Relaxed structures from a DFT study of NF3 adsorbed on bare RuAl(110)

They can include metastable forms and reference structures, such as a clean host or a free molecule. Learned potentials proposed many of the starting structures, and made any amorphous part.

A slab (Al32F3NRu32), relaxed in r2SCAN+rVV10 with the first 32 atoms held:
68
Lattice="11.9071 0 0 -5.9535 8.4196 0 0 0 23" pbc="T T F"
Al 1.488 0 5
Al 4.465 0 5
Al 7.442 0 5
Al 10.419 0 5
Ru 0 2.105 5
Ru 2.977 2.105 5
Ru 5.954 2.105 5
Ru 8.93 2.105 5
Al -1.488 4.21 5
Al 1.488 4.21 5
Al 4.465 4.21 5
Al 7.442 4.21 5
Ru -2.977 6.315 5
Ru 0 6.315 5
Ru 2.977 6.315 5
Ru 5.954 6.315 5
Ru 0 0 7.105
Ru 2.977 0 7.105
Ru 5.954 0 7.105
Ru 8.93 0 7.105
Al -1.488 2.105 7.105
Al 1.488 2.105 7.105
Al 4.465 2.105 7.105
Al 7.442 2.105 7.105
Ru -2.977 4.21 7.105
Ru 0 4.21 7.105
Ru 2.977 4.21 7.105
Ru 5.954 4.21 7.105
Al -4.465 6.315 7.105
Al -1.488 6.315 7.105
Al 1.488 6.315 7.105
Al 4.465 6.315 7.105
Al 4.458 0.002 9.187
Al 7.45 0.001 9.186
Ru 0 2.1 9.19
Ru 2.974 2.112 9.188
Ru 5.955 2.108 9.199
Ru 8.933 2.113 9.19
Al -1.479 4.21 9.191
Al 1.48 4.21 9.196
Al 4.473 4.21 9.209
Al 7.431 4.21 9.208
Ru -2.974 6.307 9.189
Ru 0 6.319 9.19
Ru 2.974 6.307 9.19
Ru 5.954 6.311 9.199
Al -4.457 8.418 9.185
Al 4.458 8.418 9.188
Ru 0.006 0.007 11.271
Ru 2.974 0.001 11.29
Ru 8.928 0 11.287
Al 1.487 2.108 11.286
Al 4.461 2.103 11.269
Al 7.447 2.108 11.278
Al 10.421 2.098 11.289
Ru -2.953 4.208 11.271
Ru -0.007 4.21 11.297
Ru 2.956 4.212 11.276
Al -4.458 6.308 11.274
Al -1.488 6.319 11.287
Al 1.485 6.315 11.289
Al 4.463 6.32 11.271
Ru 0 8.413 11.27
Ru 5.942 4.21 11.462
N 5.857 4.209 13.472
F 4.554 4.184 14.108
F 6.458 3.139 14.19
F 6.417 5.301 14.188

A slab (Al32F3NRu32), relaxed in r2SCAN+rVV10 with the first 32 atoms held:
68
Lattice="11.9071 0 0 -5.9535 8.4196 0 0 0 23" pbc="T T F"
Al 1.488 0 5
Al 4.465 0 5
Al 7.442 0 5
Al 10.419 0 5
Ru 0 2.105 5
Ru 2.977 2.105 5
Ru 5.954 2.105 5
Ru 8.93 2.105 5
Al -1.488 4.21 5
Al 1.488 4.21 5
Al 4.465 4.21 5
Al 7.442 4.21 5
Ru -2.977 6.315 5
Ru 0 6.315 5
Ru 2.977 6.315 5
Ru 5.954 6.315 5
Ru 0 0 7.105
Ru 2.977 0 7.105
Ru 5.954 0 7.105
Ru 8.93 0 7.105
Al -1.488 2.105 7.105
Al 1.488 2.105 7.105
Al 4.465 2.105 7.105
Al 7.442 2.105 7.105
Ru -2.977 4.21 7.105
Ru 0 4.21 7.105
Ru 2.977 4.21 7.105
Ru 5.954 4.21 7.105
Al -4.465 6.315 7.105
Al -1.488 6.315 7.105
Al 1.488 6.315 7.105
Al 4.465 6.315 7.105
Al -4.427 8.407 9.145
Al 1.447 8.412 9.132
Al 4.47 8.415 9.14
Ru -0.018 2.094 9.217
Ru 2.978 2.099 9.187
Ru 5.955 2.103 9.172
Ru 8.958 2.094 9.249
Al -1.502 4.226 9.186
Al 1.495 4.202 9.151
Al 4.475 4.184 9.181
Al 7.44 4.211 9.206
Ru -2.971 6.31 9.177
Ru 0.004 6.307 9.192
Al -1.49 8.415 9.201
Ru 2.997 6.32 9.311
Ru 5.917 6.322 9.283
Al 7.384 2.152 11.244
Ru 2.942 4.082 11.204
Ru 0.03 4.299 11.212
Al -4.416 6.316 11.242
Ru 11.859 0.018 11.297
Ru 8.954 0.073 11.278
Al 4.474 2.039 11.263
Al 1.467 2.085 11.275
Ru 5.915 4.149 11.278
Ru -2.948 4.294 11.29
Al -1.494 6.379 11.287
Ru -3.016 8.417 11.291
Ru 0.06 8.407 11.278
Al -1.437 2.225 11.356
Al 1.506 6.336 11.372
Al 4.379 6.223 11.721
N 4.433 8.141 12.367
F 2.786 5.875 12.733
F 9.752 2.712 12.873
F 5.391 5.512 12.97

A slab (Al32F3NRu32), relaxed in r2SCAN+rVV10 with the first 32 atoms held:
68
Lattice="11.9071 0 0 -5.9535 8.4196 0 0 0 23" pbc="T T F"
Al 1.488 0 5
Al 4.465 0 5
Al 7.442 0 5
Al 10.419 0 5
Ru 0 2.105 5
Ru 2.977 2.105 5
Ru 5.954 2.105 5
Ru 8.93 2.105 5
Al -1.488 4.21 5
Al 1.488 4.21 5
Al 4.465 4.21 5
Al 7.442 4.21 5
Ru -2.977 6.315 5
Ru 0 6.315 5
Ru 2.977 6.315 5
Ru 5.954 6.315 5
Ru 0 0 7.105
Ru 2.977 0 7.105
Ru 5.954 0 7.105
Ru 8.93 0 7.105
Al -1.488 2.105 7.105
Al 1.488 2.105 7.105
Al 4.465 2.105 7.105
Al 7.442 2.105 7.105
Ru -2.977 4.21 7.105
Ru 0 4.21 7.105
Ru 2.977 4.21 7.105
Ru 5.954 4.21 7.105
Al -4.465 6.315 7.105
Al -1.488 6.315 7.105
Al 1.488 6.315 7.105
Al 4.465 6.315 7.105
Al 1.527 0.001 9.149
Al 10.425 0.002 9.142
Al 1.446 8.413 9.144
Ru -0.003 2.097 9.213
Ru 2.986 2.102 9.173
Ru 5.96 2.107 9.197
Al -1.505 4.222 9.194
Al 1.5 4.197 9.16
Al 4.484 4.191 9.192
Al 7.435 4.216 9.194
Ru -2.974 6.316 9.181
Ru 0.008 6.3 9.201
Al -1.492 8.413 9.191
Ru 8.925 2.097 9.255
Ru 2.982 6.32 9.266
Ru 5.926 6.332 9.262
Al 1.514 2.139 11.239
Al 4.478 2.058 11.248
Ru 2.975 4.12 11.226
Ru 0.063 4.328 11.248
Ru 2.954 0.024 11.291
Ru -0.054 0.108 11.306
Ru 9.017 0.101 11.274
Al 7.353 1.996 11.282
Al -1.455 2.356 11.324
Ru 5.969 4.202 11.287
Ru -3.038 4.316 11.299
Al -1.547 6.318 11.313
Al -4.465 6.421 11.265
Ru 0.007 8.334 11.272
Al 4.446 6.242 11.41
Al 1.576 6.368 11.397
N 10.415 0.609 12.366
F 7.488 2.993 12.736
F 2.99 5.997 12.673
F 5.587 5.914 12.756

A slab (Al32F3NRu32), relaxed in rev-vdW-DF2 with the first 32 atoms held:
68
Lattice="11.9714 0 0 -5.9857 8.465 0 0 0 23.1242" pbc="T T F"
Al 1.496 0 5.027
Al 4.489 0 5.027
Al 7.482 0 5.027
Al 10.475 0 5.027
Ru 0 2.116 5.027
Ru 2.993 2.116 5.027
Ru 5.986 2.116 5.027
Ru 8.978 2.116 5.027
Al -1.496 4.233 5.027
Al 1.496 4.233 5.027
Al 4.489 4.233 5.027
Al 7.482 4.233 5.027
Ru -2.993 6.349 5.027
Ru 0 6.349 5.027
Ru 2.993 6.349 5.027
Ru 5.986 6.349 5.027
Ru 0 0 7.143
Ru 2.993 0 7.143
Ru 5.986 0 7.143
Ru 8.978 0 7.143
Al -1.496 2.116 7.143
Al 1.496 2.116 7.143
Al 4.489 2.116 7.143
Al 7.482 2.116 7.143
Ru -2.993 4.233 7.143
Ru 0 4.233 7.143
Ru 2.993 4.233 7.143
Ru 5.986 4.233 7.143
Al -4.489 6.349 7.143
Al -1.496 6.349 7.143
Al 1.496 6.349 7.143
Al 4.489 6.349 7.143
Al 1.5 0.009 9.232
Al 4.482 0.004 9.215
Ru -0.003 2.126 9.241
Ru 2.995 2.141 9.247
Ru 8.976 2.114 9.235
Al -1.513 4.234 9.237
Al 1.512 4.233 9.232
Al 7.483 4.232 9.223
Ru -0.003 6.342 9.242
Ru 2.997 6.323 9.248
Ru -2.998 6.352 9.235
Al 1.503 8.455 9.231
Al 4.487 8.463 9.214
Ru 5.992 2.127 9.255
Al 4.494 4.23 9.307
Ru 5.99 6.337 9.254
Ru 3.021 0.002 11.321
Ru 11.939 0.026 11.315
Al 4.495 2.127 11.337
Ru 0.02 4.235 11.291
Ru 8.919 4.236 11.321
Al 4.501 6.333 11.338
Ru -0.033 8.442 11.305
Ru 3.031 8.46 11.316
Al 1.494 2.082 11.355
Al 7.489 2.051 11.355
Al -1.514 2.164 11.376
Al -1.512 6.305 11.376
Al -4.493 6.409 11.356
Al 1.496 6.388 11.358
Ru 2.938 4.233 11.483
Ru 6.059 4.226 11.618
F 2.946 4.251 13.435
N 5.893 4.232 13.469
F 5.592 3.156 14.331
F 5.634 5.323 14.329

A slab (Al32F3NRu32), relaxed in vdW-DF2 with the first 32 atoms held:
68
Lattice="12.2309 0 0 -6.1155 8.6486 0 0 0 23.6256" pbc="T T F"
Al 1.528 0 5.136
Al 4.586 0 5.136
Al 7.644 0 5.136
Al 10.702 0 5.136
Ru 0 2.162 5.136
Ru 3.058 2.162 5.136
Ru 6.116 2.162 5.136
Ru 9.173 2.162 5.136
Al -1.529 4.324 5.136
Al 1.529 4.324 5.136
Al 4.586 4.324 5.136
Al 7.644 4.324 5.136
Ru -3.058 6.487 5.136
Ru 0 6.487 5.136
Ru 3.058 6.487 5.136
Ru 6.116 6.487 5.136
Ru 0 0 7.298
Ru 3.058 0 7.298
Ru 6.116 0 7.298
Ru 9.173 0 7.298
Al -1.528 2.162 7.298
Al 1.529 2.162 7.298
Al 4.586 2.162 7.298
Al 7.644 2.162 7.298
Ru -3.058 4.324 7.298
Ru 0 4.324 7.298
Ru 3.058 4.324 7.298
Ru 6.116 4.324 7.298
Al -4.586 6.487 7.298
Al -1.528 6.487 7.298
Al 1.529 6.487 7.298
Al 4.586 6.487 7.298
Al 1.535 0.024 9.411
Al 4.579 0.014 9.414
Al 10.718 0.012 9.416
Ru 0.004 2.176 9.408
Ru 3.062 2.19 9.43
Al -1.54 4.338 9.422
Al 4.555 4.33 9.396
Al 7.666 4.335 9.418
Ru -0.001 6.482 9.427
Ru 3.059 6.47 9.424
Al 1.538 8.636 9.419
Ru 6.144 2.187 9.542
Ru 9.159 2.166 9.483
Al 1.54 4.332 9.452
Ru -3.065 6.498 9.453
Ru 6.14 6.479 9.54
Ru 3.048 0.046 11.532
Ru -0.042 4.322 11.541
Ru 3.082 8.527 11.533
Ru -0.005 8.568 11.547
Ru 0.045 0.062 11.555
Al -1.468 2.101 11.55
Al 4.547 2.076 11.586
Al 1.51 2.205 11.56
Ru -3.053 4.339 11.557
Al 1.525 6.439 11.594
Al -1.575 6.464 11.6
Al 4.551 6.468 11.566
Al 7.674 1.977 11.716
Ru 3.074 4.309 11.703
Al -4.526 6.4 11.706
Ru 6.028 4.274 11.905
F 8.526 2.542 13.167
F -5.051 7.219 13.188
N 6.131 4.228 13.553
F 2.961 4.21 13.701

A slab (Al32F3NRu32), relaxed in rev-vdW-DF2 with the first 32 atoms held:
68
Lattice="11.9714 0 0 -5.9857 8.465 0 0 0 23.1242" pbc="T T F"
Al 1.496 0 5.027
Al 4.489 0 5.027
Al 7.482 0 5.027
Al 10.475 0 5.027
Ru 0 2.116 5.027
Ru 2.993 2.116 5.027
Ru 5.986 2.116 5.027
Ru 8.978 2.116 5.027
Al -1.496 4.233 5.027
Al 1.496 4.233 5.027
Al 4.489 4.233 5.027
Al 7.482 4.233 5.027
Ru -2.993 6.349 5.027
Ru 0 6.349 5.027
Ru 2.993 6.349 5.027
Ru 5.986 6.349 5.027
Ru 0 0 7.143
Ru 2.993 0 7.143
Ru 5.986 0 7.143
Ru 8.978 0 7.143
Al -1.496 2.116 7.143
Al 1.496 2.116 7.143
Al 4.489 2.116 7.143
Al 7.482 2.116 7.143
Ru -2.993 4.233 7.143
Ru 0 4.233 7.143
Ru 2.993 4.233 7.143
Ru 5.986 4.233 7.143
Al -4.489 6.349 7.143
Al -1.496 6.349 7.143
Al 1.496 6.349 7.143
Al 4.489 6.349 7.143
Al 4.532 0.009 9.207
Al 7.482 0.01 9.205
Al 10.433 0.009 9.203
Ru 5.986 2.13 9.231
Ru 8.981 2.131 9.231
Al -1.49 4.232 9.19
Al 4.488 4.23 9.189
Al 7.479 4.235 9.248
Al -4.489 8.453 9.194
Ru 0.008 2.097 9.262
Ru 2.984 2.097 9.259
Al 1.494 4.218 9.252
Ru 0.007 6.346 9.293
Ru 2.986 6.346 9.288
Ru -2.979 6.364 9.308
Ru 5.973 6.362 9.309
Ru 6.065 0.084 11.307
Ru 8.901 0.09 11.302
Al 7.474 2.243 11.347
Al 1.495 2.273 11.339
Ru -2.875 4.155 11.302
Ru -0.131 4.157 11.316
Ru 3.125 4.152 11.305
Ru 5.86 4.162 11.315
Ru 0.082 -0.001 11.368
Al 4.496 1.995 11.362
Al 10.476 2 11.37
Al 1.501 6.127 11.377
Al 7.486 6.124 11.402
Al -1.457 6.504 11.402
Al 4.443 6.514 11.393
Ru -3.077 8.461 11.369
N -4.496 7.876 12.423
F 1.473 7.183 12.801
F -1.246 5.626 12.915
F 4.376 5.608 12.903

A slab (Al32F3NRu32), relaxed in vdW-DF2 with the first 32 atoms held:
68
Lattice="12.2309 0 0 -6.1155 8.6486 0 0 0 23.6256" pbc="T T F"
Al 1.528 0 5.136
Al 4.586 0 5.136
Al 7.644 0 5.136
Al 10.702 0 5.136
Ru 0 2.162 5.136
Ru 3.058 2.162 5.136
Ru 6.116 2.162 5.136
Ru 9.173 2.162 5.136
Al -1.529 4.324 5.136
Al 1.529 4.324 5.136
Al 4.586 4.324 5.136
Al 7.644 4.324 5.136
Ru -3.058 6.487 5.136
Ru 0 6.487 5.136
Ru 3.058 6.487 5.136
Ru 6.116 6.487 5.136
Ru 0 0 7.298
Ru 3.058 0 7.298
Ru 6.116 0 7.298
Ru 9.173 0 7.298
Al -1.528 2.162 7.298
Al 1.529 2.162 7.298
Al 4.586 2.162 7.298
Al 7.644 2.162 7.298
Ru -3.058 4.324 7.298
Ru 0 4.324 7.298
Ru 3.058 4.324 7.298
Ru 6.116 4.324 7.298
Al -4.586 6.487 7.298
Al -1.528 6.487 7.298
Al 1.529 6.487 7.298
Al 4.586 6.487 7.298
Al 4.632 0.011 9.399
Al 7.644 0.011 9.408
Al 10.659 0.01 9.395
Ru 3.048 2.139 9.449
Ru 6.115 2.178 9.42
Ru 9.176 2.179 9.421
Al -1.525 4.327 9.391
Al 1.527 4.309 9.442
Al 4.588 4.325 9.389
Al 7.644 4.328 9.441
Al -4.587 8.633 9.385
Ru 0.009 2.139 9.451
Ru -3.042 6.504 9.519
Ru 0.01 6.485 9.508
Ru 3.049 6.485 9.506
Ru 6.1 6.503 9.519
Ru 9.116 0.121 11.547
Ru 3.184 4.222 11.548
Ru 0.084 0.015 11.617
Ru 2.969 0.013 11.616
Ru 6.175 0.116 11.554
Al 4.587 2.044 11.606
Al 10.708 2.049 11.616
Al 1.528 2.326 11.566
Al 7.639 2.291 11.587
Ru -2.948 4.227 11.552
Ru -0.123 4.225 11.557
Ru 6.002 4.231 11.561
Al 1.532 6.211 11.63
Al -1.485 6.68 11.639
Al 4.538 6.686 11.635
Al 7.647 6.226 11.659
N -4.592 7.969 12.647
F 1.519 7.261 13.052
F -1.394 5.833 13.177
F 4.496 5.831 13.171
